Relaxed structures: Im-3m Na(111) on Fm-3m Co2FeSi(111)

3 cells of Na(111) on 7 of Co2FeSi(111), with [11-2] along [2-31]; the film is strained by +2.0% and +2.0% in the plane and −1.0% along its normal. The learned potential PET-MAD placed the film on the substrate, for up to three pairs of terminations. DFT then relaxed up to 6 Å on each side of the interface, with the rest of the substrate held and the rest of the film rigid, and the same atoms of each slab alone.

The interface (Co56Fe28Na30Si28), relaxed in r2SCAN+rVV10:
142
Lattice="-1.9754 10.2644 0 -7.9016 -6.843 0 0 0 38.4" pbc="T T F"
Si -7.902 -2.281 7.414
Si -3.951 -2.281 7.414
Si -5.926 1.14 7.414
Si -1.975 1.14 7.414
Si -7.902 4.562 7.414
Si -3.951 4.562 7.414
Si -1.975 7.984 7.414
Co -7.902 -4.562 8.22
Co -5.926 -1.14 8.22
Co -1.975 -1.141 8.22
Co -7.902 2.281 8.22
Co -3.951 2.281 8.22
Co -5.926 5.702 8.22
Co -1.975 5.702 8.22
Fe -5.926 -3.422 9.027
Fe -7.902 0 9.027
Fe -3.951 0 9.027
Fe 0 0 9.027
Fe -5.926 3.421 9.027
Fe -1.975 3.421 9.027
Fe -3.951 6.843 9.027
Co -7.902 -2.281 9.833
Co -3.951 -2.281 9.833
Co -5.926 1.14 9.833
Co -1.975 1.14 9.833
Co -7.902 4.562 9.833
Co -3.951 4.562 9.833
Co -1.975 7.984 9.833
Si -7.902 -4.562 10.64
Si -5.926 -1.14 10.64
Si -1.975 -1.141 10.64
Si -7.902 2.281 10.64
Si -3.951 2.281 10.64
Si -5.926 5.702 10.64
Si -1.975 5.702 10.64
Co -5.926 -3.422 11.446
Co -7.902 0 11.446
Co -3.951 0 11.446
Co 0 0 11.446
Co -5.926 3.421 11.446
Co -1.975 3.421 11.446
Co -3.951 6.843 11.446
Fe -7.902 -2.281 12.253
Fe -3.951 -2.281 12.253
Fe -5.926 1.14 12.253
Fe -1.975 1.14 12.253
Fe -7.902 4.562 12.253
Fe -3.951 4.562 12.253
Fe -1.975 7.984 12.253
Co -7.902 -4.562 13.059
Co -5.926 -1.14 13.059
Co -1.975 -1.141 13.059
Co -7.902 2.281 13.059
Co -3.951 2.281 13.059
Co -5.926 5.702 13.059
Co -1.975 5.702 13.059
Si -5.926 -3.422 13.866
Si -7.902 0 13.866
Si -3.951 0 13.866
Si 0 0 13.866
Si -5.926 3.421 13.866
Si -1.975 3.421 13.866
Si -3.951 6.843 13.866
Co -7.905 -2.28 14.666
Co -3.951 -2.282 14.666
Co -5.926 1.143 14.666
Co -1.977 1.141 14.665
Co -7.902 4.564 14.665
Co -3.952 4.563 14.674
Co -1.976 7.984 14.665
Fe -7.908 -4.558 15.483
Fe -5.929 -1.138 15.481
Fe -1.977 -1.143 15.482
Fe -7.901 2.286 15.483
Fe -3.952 2.286 15.489
Fe -5.927 5.702 15.489
Fe -1.981 5.704 15.49
Co -5.933 -3.419 16.256
Co -7.905 0.006 16.257
Co -3.953 0.001 16.256
Co -0.004 0.003 16.258
Co -5.926 3.426 16.272
Co -1.983 3.428 16.272
Co -3.956 6.842 16.272
Si -7.911 -2.273 17.064
Si -3.957 -2.282 17.063
Si -5.927 1.147 17.065
Si -1.982 1.143 17.061
Si -7.908 4.569 17.062
Si -3.956 4.567 17.11
Si -1.978 7.988 17.063
Co -7.917 -4.552 17.893
Co -5.933 -1.136 17.886
Co -1.981 -1.147 17.893
Co -7.897 2.292 17.893
Co -3.948 2.285 17.908
Co -5.937 5.701 17.91
Co -1.983 5.716 17.91
Fe -5.945 -3.419 18.649
Fe -3.949 -0.005 18.649
Fe -7.902 0.018 18.652
Fe -0.006 0.006 18.652
Fe -5.92 3.42 18.687
Fe -1.982 3.439 18.687
Fe -3.967 6.841 18.687
Co -4.005 -2.274 19.371
Co -7.883 -2.237 19.375
Co -5.908 1.103 19.375
Co -1.969 1.134 19.366
Co -7.927 4.56 19.369
Co -1.979 8.009 19.37
Co -3.957 4.565 19.467
Na -7.931 -4.451 21.113
Na -2.072 -1.202 21.115
Na -7.803 2.239 21.117
Na -3.9 2.09 21.229
Na -6.126 5.753 21.234
Na -1.843 5.857 21.226
Na -5.93 -1.137 21.389
Na -3.933 4.568 23.308
Na -1.976 10.261 23.297
Na -8.308 -3.065 24.267
Na -3.013 -2.25 24.276
Na -6.401 1.935 24.273
Na -3.04 1.248 25.264
Na -7.242 5.465 25.272
Na -1.51 7.007 25.261
Na -5.896 -1.13 26.59
Na -9.846 3.432 26.59
Na -3.92 4.572 26.59
Na -8.529 -3.41 27.808
Na -6.553 2.293 27.808
Na -4.578 7.995 27.808
Na -9.184 0.015 29.135
Na -3.257 1.155 29.135
Na -7.208 5.717 29.135
Na -5.887 -1.123 30.098
Na -9.838 3.439 30.098
Na -3.912 4.579 30.098
Na -8.512 -3.404 31.213
Na -6.537 2.298 31.213
Na -4.561 8.001 31.213

The strained slab of Im-3m Na(111) alone (Na30), relaxed in r2SCAN+rVV10:
30
Lattice="-1.9754 10.2644 0 -7.9016 -6.843 0 0 0 24" pbc="T T F"
Na -8.5 -3.394 6.814
Na -2.605 -2.243 6.825
Na -6.548 2.308 6.824
Na -9.186 0.034 8.03
Na -3.252 1.18 8.033
Na -7.197 5.733 8.047
Na -5.89 -1.111 8.916
Na -9.839 3.45 8.916
Na -3.908 4.59 8.914
Na -8.524 -3.397 10.267
Na -6.548 2.309 10.266
Na -4.572 8.007 10.265
Na -9.182 0.023 11.539
Na -3.26 1.162 11.539
Na -7.21 5.726 11.546
Na -5.891 -1.118 12.563
Na -9.842 3.444 12.563
Na -3.916 4.585 12.563
Na -8.524 -3.398 13.78
Na -6.549 2.305 13.78
Na -4.574 8.007 13.78
Na -9.179 0.027 15.108
Na -3.253 1.167 15.108
Na -7.204 5.729 15.108
Na -5.883 -1.111 16.07
Na -9.834 3.451 16.07
Na -3.908 4.591 16.07
Na -8.508 -3.392 17.186
Na -6.532 2.31 17.186
Na -4.557 8.013 17.186

The interface (Co56Fe28Na30Si28), relaxed in r2SCAN+rVV10:
142
Lattice="-1.9754 10.2644 0 -7.9016 -6.843 0 0 0 38.4" pbc="T T F"
Co -7.902 -2.281 7.171
Co -3.951 -2.281 7.171
Co -5.926 1.14 7.171
Co -1.975 1.14 7.171
Co -7.902 4.562 7.171
Co -3.951 4.562 7.171
Co -1.975 7.984 7.171
Fe -7.902 -4.562 7.977
Fe -5.926 -1.14 7.977
Fe -1.975 -1.141 7.977
Fe -7.902 2.281 7.977
Fe -3.951 2.281 7.977
Fe -5.926 5.702 7.977
Fe -1.975 5.702 7.977
Co -5.926 -3.422 8.784
Co -7.902 0 8.784
Co -3.951 0 8.784
Co 0 0 8.784
Co -5.926 3.421 8.784
Co -1.975 3.421 8.784
Co -3.951 6.843 8.784
Si -7.902 -2.281 9.59
Si -3.951 -2.281 9.59
Si -5.926 1.14 9.59
Si -1.975 1.14 9.59
Si -7.902 4.562 9.59
Si -3.951 4.562 9.59
Si -1.975 7.984 9.59
Co -7.902 -4.562 10.397
Co -5.926 -1.14 10.397
Co -1.975 -1.141 10.397
Co -7.902 2.281 10.397
Co -3.951 2.281 10.397
Co -5.926 5.702 10.397
Co -1.975 5.702 10.397
Fe -5.926 -3.422 11.203
Fe -7.902 0 11.203
Fe -3.951 0 11.203
Fe 0 0 11.203
Fe -5.926 3.421 11.203
Fe -1.975 3.421 11.203
Fe -3.951 6.843 11.203
Co -7.902 -2.281 12.009
Co -3.951 -2.281 12.009
Co -5.926 1.14 12.009
Co -1.975 1.14 12.009
Co -7.902 4.562 12.009
Co -3.951 4.562 12.009
Co -1.975 7.984 12.009
Si -7.902 -4.562 12.816
Si -5.926 -1.14 12.816
Si -1.975 -1.141 12.816
Si -7.902 2.281 12.816
Si -3.951 2.281 12.816
Si -5.926 5.702 12.816
Si -1.975 5.702 12.816
Co -5.926 -3.422 13.622
Co -7.902 0 13.622
Co -3.951 0 13.622
Co 0 0 13.622
Co -5.926 3.421 13.622
Co -1.975 3.421 13.622
Co -3.951 6.843 13.622
Fe -7.904 -2.28 14.412
Fe -3.951 -2.28 14.413
Fe -5.927 1.141 14.413
Fe -1.977 1.14 14.413
Fe -7.902 4.561 14.412
Fe -3.951 4.562 14.413
Fe -1.976 7.984 14.419
Co -7.903 -4.563 15.24
Co -5.929 -1.139 15.24
Co -1.976 -1.14 15.244
Co -7.904 2.28 15.244
Co -3.952 2.281 15.242
Co -5.926 5.703 15.24
Co -1.978 5.704 15.245
Si -5.928 -3.42 16.042
Si -3.955 0.002 16.047
Si -0.002 0.001 16.05
Si -5.928 3.424 16.046
Si -1.977 3.422 16.046
Si -7.905 0.002 16.051
Si -3.952 6.846 16.051
Co -7.906 -2.279 16.782
Co -3.958 -2.277 16.784
Co -5.932 1.146 16.785
Co -1.983 1.141 16.785
Co -7.904 4.567 16.782
Co -3.953 4.565 16.785
Co -1.98 7.986 16.799
Fe -7.91 -4.563 17.747
Fe -5.937 -1.134 17.747
Fe -5.929 5.707 17.748
Fe -1.982 -1.14 17.759
Fe -7.913 2.285 17.758
Fe -3.958 2.285 17.752
Fe -1.981 5.708 17.759
Co -5.935 -3.418 18.423
Co -7.909 0.005 18.437
Co -3.964 0.002 18.433
Co -0.011 0.004 18.431
Co -5.934 3.429 18.428
Co -1.98 3.422 18.427
Co -3.958 6.845 18.439
Si -7.906 -2.281 19.069
Si -3.967 -2.277 19.073
Si -1.997 1.145 19.076
Si -5.932 1.16 19.076
Si -7.91 4.575 19.07
Si -3.952 4.555 19.076
Si -1.985 7.991 19.113
Na -7.951 -4.598 20.934
Na -5.951 -1.085 20.93
Na -5.881 5.691 20.931
Na -2.094 -1.11 21.003
Na -7.841 2.38 21.004
Na -1.951 5.595 20.998
Na -3.959 2.286 21.068
Na -5.93 -3.437 23.434
Na -1.985 7.979 23.42
Na -1.07 1.185 24.241
Na -4.448 5.266 24.245
Na -6.303 0.333 24.25
Na -3.274 -1.417 25.283
Na -7.48 3.533 25.271
Na -1.087 4.667 25.278
Na -5.913 -3.45 26.633
Na -3.937 2.252 26.633
Na -1.962 7.955 26.633
Na -6.57 -0.028 27.851
Na -0.644 1.113 27.851
Na -4.595 5.675 27.851
Na -3.275 -1.165 29.178
Na -7.225 3.397 29.178
Na -1.299 4.537 29.178
Na -5.904 -3.443 30.14
Na -3.929 2.259 30.14
Na -1.954 7.962 30.14
Na -6.554 -0.022 31.256
Na -0.628 1.119 31.256
Na -4.578 5.68 31.256

The interface (Co56Fe28Na30Si28), relaxed in r2SCAN+rVV10:
142
Lattice="-1.9754 10.2644 0 -7.9016 -6.843 0 0 0 38.4" pbc="T T F"
Co -5.926 -3.422 7.469
Co -7.902 0 7.469
Co -3.951 0 7.469
Co 0 0 7.469
Co -5.926 3.421 7.469
Co -1.975 3.421 7.469
Co -3.951 6.843 7.469
Si -7.902 -2.281 8.276
Si -3.951 -2.281 8.276
Si -5.926 1.14 8.276
Si -1.975 1.14 8.276
Si -7.902 4.562 8.276
Si -3.951 4.562 8.276
Si -1.975 7.984 8.276
Co -7.902 -4.562 9.082
Co -5.926 -1.14 9.082
Co -1.975 -1.141 9.082
Co -7.902 2.281 9.082
Co -3.951 2.281 9.082
Co -5.926 5.702 9.082
Co -1.975 5.702 9.082
Fe -5.926 -3.422 9.889
Fe -7.902 0 9.889
Fe -3.951 0 9.889
Fe 0 0 9.889
Fe -5.926 3.421 9.889
Fe -1.975 3.421 9.889
Fe -3.951 6.843 9.889
Co -7.902 -2.281 10.695
Co -3.951 -2.281 10.695
Co -5.926 1.14 10.695
Co -1.975 1.14 10.695
Co -7.902 4.562 10.695
Co -3.951 4.562 10.695
Co -1.975 7.984 10.695
Si -7.902 -4.562 11.502
Si -5.926 -1.14 11.502
Si -1.975 -1.141 11.502
Si -7.902 2.281 11.502
Si -3.951 2.281 11.502
Si -5.926 5.702 11.502
Si -1.975 5.702 11.502
Co -5.926 -3.422 12.308
Co -7.902 0 12.308
Co -3.951 0 12.308
Co 0 0 12.308
Co -5.926 3.421 12.308
Co -1.975 3.421 12.308
Co -3.951 6.843 12.308
Fe -7.902 -2.281 13.114
Fe -3.951 -2.281 13.114
Fe -5.926 1.14 13.114
Fe -1.975 1.14 13.114
Fe -7.902 4.562 13.114
Fe -3.951 4.562 13.114
Fe -1.975 7.984 13.114
Co -7.902 -4.562 13.921
Co -5.926 -1.14 13.921
Co -1.975 -1.141 13.921
Co -7.902 2.281 13.921
Co -3.951 2.281 13.921
Co -5.926 5.702 13.921
Co -1.975 5.702 13.921
Si -5.927 -3.42 14.73
Si -7.902 0 14.723
Si -3.95 0.001 14.731
Si -0.003 0.003 14.733
Si -5.927 3.423 14.726
Si -1.976 3.42 14.735
Si -3.953 6.844 14.73
Co -7.903 -2.282 15.537
Co -3.951 -2.277 15.536
Co -5.925 1.143 15.533
Co -1.977 1.144 15.54
Co -7.905 4.569 15.536
Co -3.954 4.563 15.536
Co -1.982 7.987 15.534
Fe -7.907 -4.56 16.341
Fe -5.929 -1.139 16.329
Fe -1.98 -1.134 16.346
Fe -7.907 2.286 16.308
Fe -3.951 2.287 16.334
Fe -5.929 5.708 16.332
Fe -1.98 5.7 16.313
Co -5.933 -3.418 17.1
Co -7.907 0.001 17.082
Co -3.958 0.008 17.106
Co -0.006 0.005 17.113
Co -5.931 3.43 17.088
Co -1.981 3.423 17.127
Co -3.955 6.849 17.101
Si -7.903 -2.288 18.099
Si -3.953 -2.271 18.078
Si -5.939 1.147 18.074
Si -1.984 1.139 18.096
Si -7.905 4.575 18.095
Si -3.963 4.569 18.099
Si -1.99 7.99 18.074
Co -7.909 2.283 18.631
Co -1.974 5.699 18.642
Co -7.916 -4.571 18.707
Co -5.939 -1.137 18.683
Co -1.986 -1.128 18.718
Co -3.954 2.295 18.696
Co -5.92 5.719 18.688
Fe -5.928 -3.419 19.431
Fe -7.932 0.014 19.402
Fe -4.017 0.043 19.432
Fe -5.951 3.417 19.41
Fe -3.909 6.842 19.434
Fe -9.849 3.396 19.453
Fe -1.982 3.437 19.465
Na -3.827 -2.151 21.189
Na -1.963 1.034 21.283
Na -7.857 2.174 21.477
Na -2.017 5.625 21.494
Na -6.627 -1.221 21.72
Na -5.513 5.214 21.651
Na -7.162 -4.585 21.817
Na -4.67 2.049 21.854
Na -2.874 8.492 22.421
Na -2.089 3.954 24.076
Na -3.99 -0.627 24.17
Na -7.507 3.703 24.273
Na -7.483 0.094 25.006
Na -5.019 6.086 25.086
Na -1.041 1.02 25.205
Na -6.513 -3.29 26.28
Na -4.538 2.413 26.28
Na -2.562 8.115 26.28
Na -3.88 -1.01 27.498
Na -7.831 3.552 27.498
Na -1.905 4.693 27.498
Na -7.176 0.128 28.825
Na -1.25 1.268 28.825
Na -5.201 5.83 28.825
Na -6.521 -3.297 29.787
Na -4.546 2.405 29.787
Na -2.57 8.108 29.787
Na -3.888 -1.025 30.903
Na -7.839 3.537 30.903
Na -1.913 4.677 30.903
